Relaxed point defects in Mg2CuGaS4 (Pmn21)

Each is one defect in a periodic cell, named by the atoms that it adds and removes. Nearby atoms may have rearranged, and its site needn't be the most stable one. Unless it was free, the lattice is the bulk crystal's, which may come from another functional.

Cu in place of one S atom (Cu9Ga8Mg16S31, charge +2, atomic moments summing to 0.7 μB), loosely relaxed in r2SCAN:
64
Lattice="7.7609 6.7055 -6.3443 7.7609 -6.7055 -6.3443 -7.7609 6.7055 -6.3443" pbc="T T T"
S 7.828 5.739 -16.751
Mg 9.686 4.447 -15.927
Mg 5.894 4.495 -15.95
Cu 3.975 7.838 -15.866
Ga 6.559 7.307 -15.536
S 7.768 1.097 -13.653
Mg 2.03 2.235 -13.692
S 11.637 0.994 -13.602
S 3.894 7.745 -13.551
S 4.008 0.974 -13.544
S 5.82 4.54 -13.475
S 9.841 4.495 -13.45
S 1.965 4.615 -13.431
S 1.992 11.258 -13.429
Ga 3.917 5.604 -12.779
Mg 9.714 2.139 -12.682
Mg 5.867 2.231 -12.676
Cu 0.024 5.68 -12.705
Cu 7.528 5.823 -12.655
Mg 1.941 8.921 -12.728
Cu 0.038 12.266 -12.679
S 3.978 5.626 -10.5
S 3.847 -1.052 -10.419
S 11.686 -1.022 -10.418
S 7.74 -0.916 -10.426
S -2.002 2.374 -10.405
S 7.793 5.739 -10.4
S -0.024 5.762 -10.41
S 1.894 8.829 -10.283
S -1.99 8.898 -10.319
S 5.886 2.225 -10.238
S 9.72 2.182 -10.249
Mg 5.837 -2.133 -9.554
Cu 3.839 7.73 -9.557
Ga -0.095 7.891 -9.599
Mg 9.676 -1.996 -9.531
Ga 7.801 1.175 -9.54
Mg 5.877 4.55 -9.503
Mg 9.724 4.524 -9.532
Cu -3.874 7.806 -9.502
Mg -1.911 4.573 -9.448
Cu 4.375 0.824 -9.35
Mg 2.004 5.454 -9.237
Cu 1.774 -0.022 -7.473
S 7.761 1.093 -7.269
S 7.764 -5.702 -7.237
S 3.836 0.983 -7.179
S 0.019 1.294 -7.235
S 5.894 -2.131 -7.114
S 5.818 4.562 -7.077
S -1.933 4.534 -7.017
S 2.003 4.6 -7.016
Mg 5.836 -4.486 -6.456
Mg 5.831 2.236 -6.412
Ga -3.86 5.576 -6.359
Cu 0.002 5.689 -6.382
Ga 4.018 -1.198 -6.288
Ga 3.941 5.626 -6.329
Mg -1.991 2.226 -6.234
Mg 1.983 2.356 -6.175
S 3.899 -1.015 -4.045
S -1.97 2.202 -3.825
S 1.888 2.259 -3.719
Ga -0.09 1.104 -3.159

Cu in place of one S atom (Cu9Ga8Mg16S31, charge -2, atomic moments summing to 0.5 μB), relaxed in r2SCAN:
64
Lattice="7.7609 6.7055 -6.3443 7.7609 -6.7055 -6.3443 -7.7609 6.7055 -6.3443" pbc="T T T"
S 7.758 5.731 -16.736
Cu 3.89 7.8 -15.859
Mg 5.804 4.608 -15.826
Mg 9.713 4.608 -15.826
S 7.758 1.126 -13.463
S 2.096 4.349 -13.53
S 3.803 7.701 -13.543
S 5.798 4.618 -13.389
S 9.716 4.617 -13.389
S 1.963 11.153 -13.415
Mg 5.739 2.227 -12.762
Mg 9.776 2.227 -12.762
Ga 3.849 5.589 -12.68
Mg 1.961 2.09 -12.636
Cu 7.757 5.65 -12.614
Mg 1.853 8.817 -12.543
Cu -0.003 5.98 -10.87
S 3.889 -1.038 -10.441
S 11.627 -1.039 -10.44
S 5.589 2.286 -10.406
S 9.926 2.286 -10.406
S 3.712 5.679 -10.408
S 7.758 5.677 -10.311
S 7.757 -0.809 -10.219
S -1.909 2.172 -10.196
S 1.904 2.173 -10.195
S -1.961 9.003 -10.098
S 1.955 9.004 -10.097
Mg 5.887 -2.153 -9.64
Mg 9.628 -2.153 -9.639
Mg 5.711 4.498 -9.554
Mg 9.806 4.498 -9.554
Mg -1.659 4.567 -9.55
Cu 3.896 7.834 -9.558
Ga -0.002 1.133 -9.528
Cu 3.866 1.094 -9.515
Mg 1.652 4.568 -9.548
Ga -0.003 7.777 -9.422
Ga 7.758 1.608 -9.172
S -3.922 7.626 -7.253
S 3.916 7.626 -7.252
S 7.758 -5.681 -7.245
S 5.657 -2.357 -7.187
S 3.951 0.996 -7.198
S -0.003 1.062 -7.239
S 5.791 4.447 -7.072
S -1.918 4.539 -7.058
S 1.91 4.54 -7.057
Cu 7.756 -1.68 -6.761
S 7.758 0.582 -6.366
Mg -1.981 2.181 -6.399
Mg 1.974 2.181 -6.399
Ga -3.887 5.53 -6.374
Ga 3.879 5.53 -6.373
Cu 7.756 5.563 -6.376
Mg 5.794 -4.616 -6.292
Ga 3.905 -1.116 -6.337
Mg 5.903 2.111 -6.199
Cu -0.005 5.681 -6.167
S 4.042 -1.026 -4.065
S -1.901 2.164 -3.944
S 1.896 2.164 -3.944
Ga -0.003 1.112 -3.198
Cu 3.858 1.128 -3.214

Cu in place of one Mg atom (Cu9Ga8Mg15S32, charge -1), relaxed in r2SCAN:
64
Lattice="7.7609 6.7055 -6.3443 7.7609 -6.7055 -6.3443 -7.7609 6.7055 -6.3443" pbc="T T T"
S 7.752 5.714 -16.721
Mg 9.69 4.535 -15.871
Cu 3.887 7.787 -15.855
Mg 5.826 4.526 -15.85
S 7.739 1.073 -13.568
S 3.777 1.037 -13.514
S 11.663 1 -13.528
S 3.876 7.679 -13.537
S 1.963 4.432 -13.361
S 5.798 4.528 -13.4
S 9.724 4.535 -13.411
S 1.954 11.226 -13.402
Mg 5.732 2.174 -12.698
Mg 9.711 2.188 -12.693
Ga 3.837 5.535 -12.702
Cu 0.05 5.598 -12.695
Cu 7.758 5.631 -12.685
Mg 1.956 8.888 -12.683
Cu 1.947 2.203 -12.645
S 3.886 -1.058 -10.411
S 11.624 -1.071 -10.407
S 7.781 -0.995 -10.365
S 0.001 5.72 -10.369
S 3.881 5.655 -10.407
S 7.765 5.724 -10.366
S 1.924 2.16 -10.321
S -1.915 2.174 -10.24
S 5.843 2.17 -10.232
S 9.682 2.18 -10.236
S -1.922 8.879 -10.229
S 1.916 8.883 -10.223
Ga 0.042 1.148 -9.554
Mg 1.939 4.469 -9.57
Mg 5.833 -2.186 -9.521
Cu 3.845 1.103 -9.526
Ga 7.763 1.127 -9.523
Mg -1.929 4.515 -9.513
Mg 5.829 4.522 -9.525
Mg 9.693 4.529 -9.506
Cu -3.898 7.793 -9.468
Ga -0.005 7.832 -9.511
Cu 3.89 7.799 -9.505
Mg 9.695 -2.219 -9.448
S -0.001 1.068 -7.254
S 7.869 -5.591 -7.208
S 3.883 0.99 -7.202
S 7.765 1.054 -7.234
S 5.806 -2.171 -7.065
S -1.978 4.543 -7.06
S 1.961 4.54 -7.096
S 5.801 4.539 -7.065
Mg 5.89 -4.53 -6.354
Mg 1.943 2.195 -6.359
Ga -3.906 5.64 -6.366
Ga 3.875 5.577 -6.352
Cu 7.763 5.669 -6.364
Ga 3.888 -1.129 -6.347
Mg -1.951 2.187 -6.342
Mg 5.814 2.191 -6.342
Cu -0.001 5.619 -6.343
S 3.885 -1.053 -4.061
S -1.902 2.174 -3.884
S 1.924 2.176 -3.919
Ga 0.028 1.134 -3.121

Cu in place of one Ga atom (Cu9Ga7Mg16S32, charge -2), relaxed in r2SCAN:
64
Lattice="7.7609 6.7055 -6.3443 7.7609 -6.7055 -6.3443 -7.7609 6.7055 -6.3443" pbc="T T T"
S 7.763 5.724 -16.745
Mg 5.904 4.59 -15.876
Mg 9.622 4.591 -15.878
Cu 3.897 7.819 -15.872
S 7.763 1.071 -13.571
S 3.867 0.982 -13.546
S 11.66 0.982 -13.546
S 3.868 7.69 -13.54
S 1.958 4.52 -13.414
S 5.791 4.524 -13.398
S 9.736 4.523 -13.4
S 1.985 11.22 -13.429
Mg 5.792 2.188 -12.695
Mg 9.735 2.187 -12.695
Cu 0.001 5.619 -12.677
Ga 3.875 5.576 -12.693
Cu 7.769 5.655 -12.667
Mg 1.961 8.896 -12.666
Cu 0.002 12.272 -12.664
Mg 1.936 2.169 -12.598
S 3.889 -1.065 -10.403
S 11.637 -1.066 -10.405
S 7.762 -0.993 -10.36
S 0.002 5.728 -10.359
S 3.878 5.671 -10.408
S 7.762 5.696 -10.344
S -1.973 2.202 -10.233
S 1.975 2.201 -10.233
S 5.857 2.165 -10.242
S 9.667 2.167 -10.242
S -1.919 8.898 -10.216
S 1.921 8.898 -10.214
Mg 5.822 -2.202 -9.516
Mg 9.703 -2.2 -9.516
Cu 3.865 1.113 -9.526
Ga 7.763 1.133 -9.519
Cu 0 1.183 -9.523
Mg -1.936 4.459 -9.54
Mg 1.941 4.458 -9.541
Mg 5.812 4.511 -9.53
Mg 9.713 4.512 -9.53
Ga 0.001 7.842 -9.519
Cu 3.885 7.809 -9.513
S 7.763 -5.659 -7.243
S 0.002 1.044 -7.217
S 3.898 0.984 -7.196
S 7.763 1.071 -7.226
S 5.806 -2.184 -7.069
S -1.96 4.534 -7.062
S 1.962 4.532 -7.063
S 5.78 4.515 -7.085
Mg -1.889 2.147 -6.384
Mg 1.894 2.146 -6.385
Mg 5.829 -4.536 -6.253
Ga 3.889 -1.129 -6.348
Mg 5.804 2.191 -6.322
Ga -3.871 5.57 -6.342
Cu 0.002 5.617 -6.34
Ga 3.874 5.57 -6.343
S 3.887 -1.035 -4.063
S -1.916 2.174 -3.901
S 1.919 2.176 -3.902
Ga 0.002 1.127 -3.174
Cu 3.877 1.104 -3.168

Cu in place of one Ga atom (Cu9Ga7Mg16S32, charge -1, atomic moments summing to 0.9 μB), relaxed in r2SCAN:
64
Lattice="7.7609 6.7055 -6.3443 7.7609 -6.7055 -6.3443 -7.7609 6.7055 -6.3443" pbc="T T T"
S 7.783 5.747 -16.783
Mg 5.89 4.593 -15.892
Mg 9.653 4.58 -15.886
S 7.764 1.062 -13.576
S 3.873 0.986 -13.544
S 11.651 0.982 -13.549
S 3.869 7.689 -13.539
S 1.96 4.506 -13.395
S 5.802 4.536 -13.414
S 9.73 4.531 -13.409
S 1.982 11.222 -13.428
Mg 5.805 2.187 -12.7
Mg 9.724 2.185 -12.699
Cu 0.002 5.615 -12.677
Ga 3.874 5.575 -12.695
Cu 7.768 5.681 -12.698
Mg 1.955 8.892 -12.672
Mg 1.94 2.153 -12.603
S 3.899 -1.057 -10.409
S 11.633 -1.06 -10.408
S 7.762 -0.995 -10.359
S -0.001 5.709 -10.359
S 3.861 5.65 -10.408
S 7.764 5.721 -10.37
S 1.959 2.132 -10.194
S -1.987 2.174 -10.218
S 5.866 2.175 -10.243
S 9.658 2.18 -10.245
S -1.911 8.904 -10.216
S 1.916 8.896 -10.219
Mg 5.826 -2.198 -9.505
Mg 9.7 -2.195 -9.504
Cu -0.023 1.149 -9.508
Cu 3.889 1.118 -9.533
Ga 7.765 1.125 -9.517
Cu 11.632 1.113 -9.528
Mg 1.927 4.447 -9.522
Mg -1.939 4.461 -9.523
Mg 5.818 4.523 -9.531
Mg 9.71 4.523 -9.53
Cu -3.872 7.802 -9.515
Ga 0.001 7.828 -9.52
Cu 3.876 7.797 -9.518
S 7.761 -5.655 -7.246
S 3.902 0.983 -7.198
S 0.011 1.1 -7.208
S 7.763 1.061 -7.23
S 5.807 -2.195 -7.055
S -1.958 4.535 -7.056
S 1.961 4.531 -7.057
S 5.781 4.516 -7.085
Mg -1.92 2.17 -6.359
Mg 5.817 -4.547 -6.266
Ga 3.894 -1.13 -6.35
Mg 1.937 2.168 -6.35
Mg 5.812 2.186 -6.325
Ga -3.87 5.574 -6.348
Cu 0.002 5.616 -6.336
Ga 3.873 5.573 -6.347
Cu 7.761 5.593 -6.347
S 3.894 -1.044 -4.067
S -1.924 2.174 -3.891
S 1.928 2.177 -3.885
Ga 0.002 1.142 -3.178

Mg in place of one S atom (Cu8Ga8Mg17S31, charge +2), loosely relaxed in r2SCAN:
64
Lattice="7.7609 6.7055 -6.3443 7.7609 -6.7055 -6.3443 -7.7609 6.7055 -6.3443" pbc="T T T"
S 7.838 5.791 -16.719
Mg 9.676 4.483 -15.863
Mg 5.886 4.674 -15.813
Cu 3.922 7.775 -15.844
S 3.857 0.934 -13.507
S 3.84 7.569 -13.512
S 5.787 4.485 -13.357
S 9.708 4.484 -13.41
S 1.976 11.17 -13.396
S 1.909 4.405 -13.305
Mg 1.854 2.034 -12.727
Mg 5.81 2.126 -12.719
Ga 3.832 5.463 -12.652
Cu 7.762 5.637 -12.734
Mg 1.926 8.818 -12.706
Mg 9.669 2.19 -12.615
Cu -0.024 5.553 -12.617
Cu 0.048 12.255 -12.649
S 3.878 -1.098 -10.405
S 11.608 -1.092 -10.385
S 7.77 -1.034 -10.39
S 7.791 5.696 -10.413
S -1.907 2.134 -10.253
S 5.875 2.176 -10.259
S 3.721 5.365 -10.305
S 0.042 5.731 -10.303
S 9.695 2.142 -10.186
S 1.871 8.787 -10.221
S -2.064 8.994 -10.243
Ga 0.273 1.33 -9.688
Ga -0.23 7.905 -9.657
Cu 3.964 7.684 -9.57
Mg 5.834 -2.255 -9.532
Ga 7.785 1.07 -9.499
Mg 2.407 3.272 -9.476
Mg -1.918 4.471 -9.548
Mg 5.894 4.533 -9.508
Mg 9.725 4.516 -9.505
Mg 9.672 -2.215 -9.427
Cu 4.214 0.917 -9.418
Mg 1.87 6.344 -8.694
S 0.009 1.038 -7.344
S 0.033 7.683 -7.314
S 7.647 -5.729 -7.235
S 3.811 0.978 -7.211
S 7.718 0.979 -7.22
S 2.016 4.389 -7.167
S 3.766 7.557 -7.233
S 5.783 -2.209 -7.071
S -1.969 4.458 -7.081
S 5.845 4.486 -7.062
Ga 3.861 -1.182 -6.358
Mg -1.954 2.09 -6.426
Mg 5.779 2.153 -6.365
Ga -3.868 5.503 -6.355
Mg 5.731 -4.549 -6.339
Ga 3.942 5.439 -6.285
Cu -0.055 5.549 -6.346
Mg 1.846 2.05 -6.221
S 3.905 -1.044 -4.079
S -1.948 2.102 -3.943
S 1.871 2.164 -3.819
Ga -0.036 1.077 -3.165
Cu 3.825 1.065 -3.136

Mg in place of one S atom (Cu8Ga8Mg17S31, charge +4), loosely relaxed in r2SCAN:
64
Lattice="7.7609 6.7055 -6.3443 7.7609 -6.7055 -6.3443 -7.7609 6.7055 -6.3443" pbc="T T T"
S 7.669 5.647 -16.787
Mg 9.645 4.463 -15.872
Mg 5.773 4.456 -15.763
Cu 3.826 7.791 -15.786
Mg 1.977 2.115 -13.654
S 3.851 7.551 -13.483
S 1.89 4.48 -13.354
S 9.696 4.509 -13.442
S 1.942 11.156 -13.377
S 5.793 4.454 -13.322
Cu 7.755 5.598 -12.767
Mg 5.851 2.096 -12.68
Mg 1.938 8.801 -12.69
Mg 9.673 2.202 -12.648
Ga 3.826 5.433 -12.637
Cu -0.048 5.569 -12.637
S 7.973 5.808 -10.487
S 3.82 -1.084 -10.405
S 7.693 -0.951 -10.414
S 11.648 -1.052 -10.338
S -2.067 2.209 -10.306
S 3.811 5.391 -10.28
S 0.047 5.73 -10.346
S -2.08 8.904 -10.265
S 9.668 2.172 -10.211
S 5.857 2.276 -10.212
S 1.872 8.793 -10.225
Mg 6.083 4.724 -9.677
Ga -0.201 7.879 -9.661
Cu 3.903 7.685 -9.554
Mg 5.799 -2.221 -9.545
Mg 9.622 -2.024 -9.455
Ga 7.781 1.129 -9.481
Mg 9.782 4.508 -9.476
Mg -1.887 4.558 -9.498
Ga -0.596 0.84 -9.431
Cu 4.382 0.808 -9.389
Mg 1.861 6.176 -8.766
Mg 3.762 3.375 -8.625
S -0.054 1.031 -7.294
S 0.056 7.682 -7.334
S 3.799 1.032 -7.224
S 7.74 0.983 -7.226
S 5.695 4.422 -7.197
S -3.785 7.582 -7.205
S 3.773 7.576 -7.221
S 5.783 -2.18 -7.095
S -2.003 4.428 -7.059
S 2.042 4.38 -7.075
Mg 5.743 -4.53 -6.439
Ga 3.854 -1.211 -6.375
Cu 7.739 5.498 -6.41
Mg -2.026 2.109 -6.332
Mg 5.837 2.109 -6.329
Ga -3.901 5.49 -6.347
Cu -0.181 5.629 -6.34
Mg 1.843 2.066 -6.161
Ga 3.907 5.525 -6.218
S 3.919 -1.054 -4.113
S -1.992 2.121 -3.89
S 1.858 2.258 -3.713
Cu 3.806 1.024 -3.161
Ga -0.094 1.112 -3.167
S -0.102 0.937 -0.897

Mg in place of one S atom (Cu8Ga8Mg17S31, charge -2), loosely relaxed in r2SCAN:
64
Lattice="7.7609 6.7055 -6.3443 7.7609 -6.7055 -6.3443 -7.7609 6.7055 -6.3443" pbc="T T T"
S 7.851 6.05 -16.765
Mg 6.104 4.346 -16.395
Cu 3.769 7.798 -15.764
Mg 9.531 4.627 -15.745
Mg 6.153 6.832 -14.873
S 6.615 4.523 -14.024
S 7.645 1.054 -13.54
S 1.685 4.534 -13.503
S 4.029 7.419 -13.472
S 11.559 1.002 -13.399
S 2.001 11.151 -13.37
S 9.697 4.658 -13.297
Mg 1.995 2.215 -12.923
Mg 5.702 2.57 -12.798
Mg 9.589 2.262 -12.698
Cu 7.638 6.296 -12.708
Mg 2.113 8.751 -12.685
Cu 0.041 12.259 -12.676
Ga 3.925 4.787 -12.465
S 2.424 2.446 -10.575
S 3.839 -1.075 -10.357
S 11.724 -1.12 -10.357
S 7.76 -0.954 -10.383
S 7.703 5.734 -10.354
S -1.968 8.706 -10.364
S 5.924 2.242 -10.275
S -0.013 5.667 -10.298
S 9.687 2.197 -10.221
S 3.853 5.84 -10.212
S 1.823 8.968 -10.2
S -1.959 2.156 -10.124
Mg 9.681 -2.206 -9.532
Cu 3.98 1.103 -9.521
Ga 7.775 1.155 -9.52
Mg 9.653 4.549 -9.487
Mg 2.006 4.571 -9.451
Mg 5.74 4.571 -9.467
Ga -0.036 7.798 -9.477
Mg 5.835 -2.106 -9.444
Mg -1.951 4.464 -9.39
Cu 3.772 7.95 -9.354
Ga 0.663 1.63 -9.27
S 7.734 -5.69 -7.202
S 3.745 0.983 -7.208
S 7.786 1.091 -7.227
S -3.793 7.627 -7.227
S 5.774 -2.19 -6.992
S 1.9 4.396 -6.991
S 5.766 4.515 -6.977
S -1.957 4.334 -6.938
Mg 5.737 2.112 -6.452
Mg 1.48 1.834 -6.447
Cu -0.045 5.588 -6.372
Ga 3.885 -1.132 -6.309
Cu 7.665 -1.033 -6.273
Ga -3.834 5.526 -6.302
Ga 3.777 5.535 -6.305
Mg 5.797 -4.554 -6.22
Mg -1.778 1.87 -6.094
S 3.884 -1.096 -4.014
S 1.863 2.147 -3.935
S -1.969 2.247 -3.703
Cu 3.784 1.058 -3.167
Ga -0.043 1.142 -3.126

Mg in place of one S atom (Cu8Ga8Mg17S31, charge -4), loosely relaxed in r2SCAN:
64
Lattice="7.7609 6.7055 -6.3443 7.7609 -6.7055 -6.3443 -7.7609 6.7055 -6.3443" pbc="T T T"
S 7.816 5.747 -16.699
Mg 9.741 4.58 -15.847
Mg 5.817 4.666 -15.835
Cu 3.974 7.864 -15.73
S 3.917 1.032 -13.568
S 3.91 7.799 -13.463
S 2.086 4.511 -13.444
S 9.708 4.541 -13.41
S 5.848 4.633 -13.383
S 1.981 11.292 -13.399
S 7.708 1.107 -12.739
Mg 9.842 2.138 -12.682
Mg 1.958 2.187 -12.736
Ga 3.932 5.656 -12.677
Cu 7.807 5.692 -12.658
Cu 0.12 12.485 -12.667
Mg 1.957 8.952 -12.566
Mg 5.725 2.344 -12.503
Cu 0.11 5.218 -12.298
Mg -1.527 4.488 -10.519
S 3.965 -1.066 -10.41
S 3.701 5.66 -10.43
S 11.648 -0.934 -10.271
S 1.983 2.073 -10.336
S 10.14 2.453 -10.339
S 7.8 5.689 -10.349
Ga -0.137 7.684 -10.292
S -2.109 9.147 -10.297
S 7.758 -1.383 -10.172
S -1.844 2.091 -10.248
S 5.56 2.391 -10.155
Mg 1.484 4.511 -10.216
S 2.002 9.002 -10.153
Mg 9.838 -2.299 -9.549
Cu 3.865 1.045 -9.475
Ga 0.087 1.163 -9.516
Ga 7.888 1.221 -9.483
Mg 5.723 4.64 -9.465
Mg 9.873 4.625 -9.523
Mg 5.779 -2.391 -9.447
Cu 3.846 7.757 -9.418
Mg -0.392 6.304 -8.155
S 1.187 4.513 -7.801
S 7.754 -5.545 -7.312
S -2.07 4.599 -7.268
S 3.87 1.004 -7.202
S 0.133 1.108 -7.219
S 3.789 7.33 -7.167
S 6.096 4.579 -7.089
S 5.648 -2.374 -6.991
Mg 2.069 2.61 -6.505
Mg -1.834 2.286 -6.435
Mg 5.783 2.298 -6.379
Ga -3.871 5.616 -6.352
Mg 5.634 -4.824 -6.332
Ga 3.82 -1.09 -6.342
S 7.745 0.842 -6.346
Ga 3.78 4.913 -6.235
Cu -0.036 4.918 -5.95
S 4.09 -0.963 -4.084
S -1.975 2.037 -3.968
S 1.933 2.104 -4.02
Ga 0.014 1.133 -3.268
Cu 3.898 1.167 -3.196

Mg in place of one S atom (Cu8Ga8Mg17S31, charge +1, atomic moments summing to 0.5 μB), relaxed in r2SCAN:
64
Lattice="7.7609 6.7055 -6.3443 7.7609 -6.7055 -6.3443 -7.7609 6.7055 -6.3443" pbc="T T T"
S 7.795 5.814 -16.7
Mg 9.663 4.539 -15.877
Mg 5.876 4.657 -15.808
Cu 3.869 7.72 -15.814
S 3.839 7.564 -13.492
S 9.706 4.494 -13.417
S 1.968 11.168 -13.403
S 1.931 4.341 -13.271
S 5.779 4.465 -13.347
Mg 5.793 2.101 -12.692
Cu 7.745 5.615 -12.687
Mg 1.928 8.824 -12.696
Mg 9.677 2.199 -12.622
Cu 0.016 5.527 -12.625
Ga 3.821 5.453 -12.636
Cu 0.043 12.293 -12.635
Mg 2.002 1.972 -12.401
S 3.88 -1.061 -10.43
S 11.587 -1.127 -10.378
S 7.8 -1.049 -10.385
S 7.774 5.699 -10.366
S -2.044 2.134 -10.271
S 5.948 2.149 -10.253
S 3.752 5.451 -10.299
S 0.049 5.724 -10.304
S -2.053 8.987 -10.28
S 9.709 2.143 -10.193
S 1.867 8.817 -10.21
Ga 0.163 1.413 -9.665
Ga -0.227 7.904 -9.659
Cu 3.996 1.102 -9.626
Mg 2.395 3.261 -9.579
Mg -1.926 4.452 -9.56
Cu 3.967 7.718 -9.572
Mg 5.828 -2.205 -9.532
Ga 7.818 1.063 -9.503
Mg 5.872 4.494 -9.512
Mg 9.722 4.51 -9.513
Mg 9.671 -2.269 -9.391
Mg 1.891 6.334 -8.711
S -0.04 1.01 -7.301
S 3.819 0.97 -7.302
S 0.038 7.681 -7.318
S 7.758 -5.67 -7.181
S 7.741 0.963 -7.218
S 2.012 4.383 -7.191
S -3.884 7.61 -7.221
S 3.773 7.558 -7.217
S 5.79 -2.207 -7.077
S -1.956 4.442 -7.084
S 5.849 4.494 -7.06
Mg 5.766 -4.558 -6.352
Ga 3.868 -1.157 -6.387
Mg -1.958 2.084 -6.365
Mg 5.771 2.136 -6.416
Ga -3.86 5.495 -6.375
Mg 1.856 2.02 -6.285
Ga 3.928 5.426 -6.285
Cu -0.025 5.533 -6.349
S 3.902 -1.054 -4.103
S -1.922 2.13 -3.886
S 1.889 2.148 -3.872
Cu 3.834 1.06 -3.181
Ga 0.007 1.089 -3.117

Mg in place of one S atom (Cu8Ga8Mg17S31, charge +3, atomic moments summing to 0.5 μB), loosely relaxed in r2SCAN:
64
Lattice="7.7609 6.7055 -6.3443 7.7609 -6.7055 -6.3443 -7.7609 6.7055 -6.3443" pbc="T T T"
S 7.735 5.686 -16.77
Mg 9.626 4.455 -15.892
Mg 5.837 4.613 -15.753
Cu 3.845 7.807 -15.802
Mg 1.934 2.098 -13.576
S 3.829 7.548 -13.49
S 9.701 4.488 -13.445
S 1.942 11.149 -13.4
S 1.875 4.481 -13.35
S 5.781 4.463 -13.309
Cu 7.764 5.604 -12.768
Mg 5.83 2.104 -12.692
Mg 1.929 8.803 -12.689
Mg 9.678 2.192 -12.642
Ga 3.814 5.44 -12.635
Cu -0.065 5.571 -12.629
S 7.939 5.774 -10.474
S 3.836 -1.128 -10.41
S 7.69 -0.967 -10.401
S 11.63 -1.047 -10.346
S 3.785 5.387 -10.277
S 0.009 5.751 -10.337
S -1.995 2.139 -10.242
S 5.817 2.241 -10.22
S 9.65 2.157 -10.206
S 1.861 8.772 -10.221
S -2.08 8.992 -10.232
Mg 6.047 4.679 -9.659
Ga -0.235 7.9 -9.652
Ga 0.047 1.177 -9.615
Mg 5.802 -2.262 -9.541
Mg 9.629 -2.051 -9.456
Ga 7.753 1.119 -9.476
Mg -1.904 4.481 -9.543
Mg 9.779 4.503 -9.493
Cu 3.91 7.678 -9.549
Cu 4.296 0.797 -9.395
Mg 1.837 6.195 -8.764
Mg 3.606 3.329 -8.71
S -0.015 1.018 -7.283
S 0.045 7.685 -7.322
S 3.797 1.021 -7.205
S 7.715 0.992 -7.215
S 5.674 4.414 -7.201
S -3.81 7.579 -7.194
S 3.781 7.579 -7.218
S 5.775 -2.203 -7.089
S -2.005 4.429 -7.084
S 2.024 4.387 -7.072
Ga 3.849 -1.213 -6.375
Mg -1.99 2.079 -6.417
Ga -3.903 5.47 -6.356
Cu 7.73 5.483 -6.365
Mg 5.746 -4.54 -6.333
Mg 5.809 2.128 -6.306
Cu -0.203 5.629 -6.328
Ga 3.901 5.517 -6.225
Mg 1.813 2.047 -6.14
S 3.919 -1.039 -4.11
S -1.999 2.1 -3.945
S 1.848 2.236 -3.691
Cu 3.834 1.046 -3.157
Ga -0.115 1.095 -3.172
S -0.141 0.916 -0.906

Mg in place of one S atom (Cu8Ga8Mg17S31, charge -1, atomic moments summing to 0.6 μB), loosely relaxed in r2SCAN:
64
Lattice="7.7609 6.7055 -6.3443 7.7609 -6.7055 -6.3443 -7.7609 6.7055 -6.3443" pbc="T T T"
S 7.751 5.835 -16.635
Mg 5.928 4.299 -16.095
Mg 9.621 4.552 -15.801
Mg 6.287 6.978 -14.831
S 7.752 1.019 -13.585
S 1.69 4.546 -13.574
S 6.093 4.606 -13.633
S 3.974 7.611 -13.531
S 11.585 0.977 -13.415
S 1.96 11.219 -13.352
S 9.563 4.654 -13.341
Mg 2.016 2.238 -12.941
Mg 5.841 2.287 -12.74
Mg 9.646 2.266 -12.696
Ga 3.83 5.313 -12.684
Mg 2.021 8.852 -12.692
Cu 7.562 6.298 -12.622
Cu -0.03 12.266 -12.592
S 2.482 2.464 -10.603
S 3.861 -1.068 -10.368
S 11.68 -1.117 -10.369
S 7.746 -0.943 -10.42
S 5.936 2.223 -10.262
S 0.01 5.644 -10.339
S 7.728 5.746 -10.323
S 3.925 5.827 -10.318
S -1.941 8.704 -10.325
S 9.709 2.201 -10.226
S 1.882 8.907 -10.219
S -1.87 2.152 -10.14
Mg 9.641 -2.226 -9.617
Cu 3.977 1.091 -9.496
Ga 7.809 1.146 -9.523
Cu 11.616 1.103 -9.524
Mg 9.663 4.543 -9.467
Mg 2.049 4.596 -9.496
Mg 5.778 4.558 -9.479
Ga 0.007 7.766 -9.525
Mg 5.853 -2.097 -9.428
Mg -1.945 4.461 -9.429
Cu 3.834 7.899 -9.362
Ga 0.847 1.511 -9.283
S 3.735 0.973 -7.199
S 7.765 1.078 -7.233
S -3.778 7.633 -7.242
S 7.767 -5.697 -7.146
S 5.719 -2.197 -6.993
S -1.957 4.356 -6.966
S 1.913 4.371 -7.037
S 5.76 4.502 -7.015
Mg 1.485 1.818 -6.44
Mg 5.726 2.122 -6.429
Cu -0.02 5.551 -6.4
Ga 3.799 -1.156 -6.333
Cu 7.641 -1.067 -6.314
Ga -3.837 5.525 -6.312
Ga 3.795 5.507 -6.323
Mg 5.811 -4.559 -6.233
Mg -1.8 1.947 -6.056
S 3.871 -1.119 -4.037
S 1.871 2.116 -3.937
S -1.936 2.251 -3.667
Cu 3.806 1.028 -3.19
Ga -0.023 1.135 -3.07
